Relaxed surfaces of MgHfSb2O8 (Immm)

Miller indices refer to the conventional cell with roughly a = 6.8 Å, b = 6.6 Å, c = 6.2 Å. A slab's termination, or an adsorbate's site, needn't be the most stable one. Unless it was free, the lattice is the bulk crystal's, which may come from another functional.

A (100) slab (3 Hf, 3 Mg, 24 O and 6 Sb atoms), relaxed in r2SCAN:
36
Lattice="6.232 0 0 0 6.5779 0 0 0 24.4326" pbc="T T F"
O 0 0 7.445
O 3.116 0 7.5
Sb 1.542 0 8.676
Sb 4.69 0 8.676
O 1.544 1.991 8.703
O 4.688 1.991 8.703
O 1.544 4.586 8.703
O 4.688 4.586 8.703
Hf 0 3.289 8.942
Mg 3.116 3.289 8.878
O 0 0 10.043
O 3.116 0 10.088
O 3.116 3.289 10.915
O 0 3.289 10.953
Mg 0 0 12.216
Hf 3.116 0 12.216
O 1.561 1.36 12.216
O 4.671 1.36 12.216
Sb 1.606 3.289 12.216
Sb 4.626 3.289 12.216
O 1.561 5.218 12.216
O 4.671 5.218 12.216
O 0 3.289 13.479
O 3.116 3.289 13.518
O 3.116 0 14.345
O 0 0 14.39
Hf 0 3.289 15.49
Mg 3.116 3.289 15.554
O 1.544 1.991 15.729
O 4.688 1.991 15.729
O 1.544 4.586 15.729
O 4.688 4.586 15.729
Sb 1.542 0 15.757
Sb 4.69 0 15.757
O 3.116 0 16.933
O 0 0 16.988
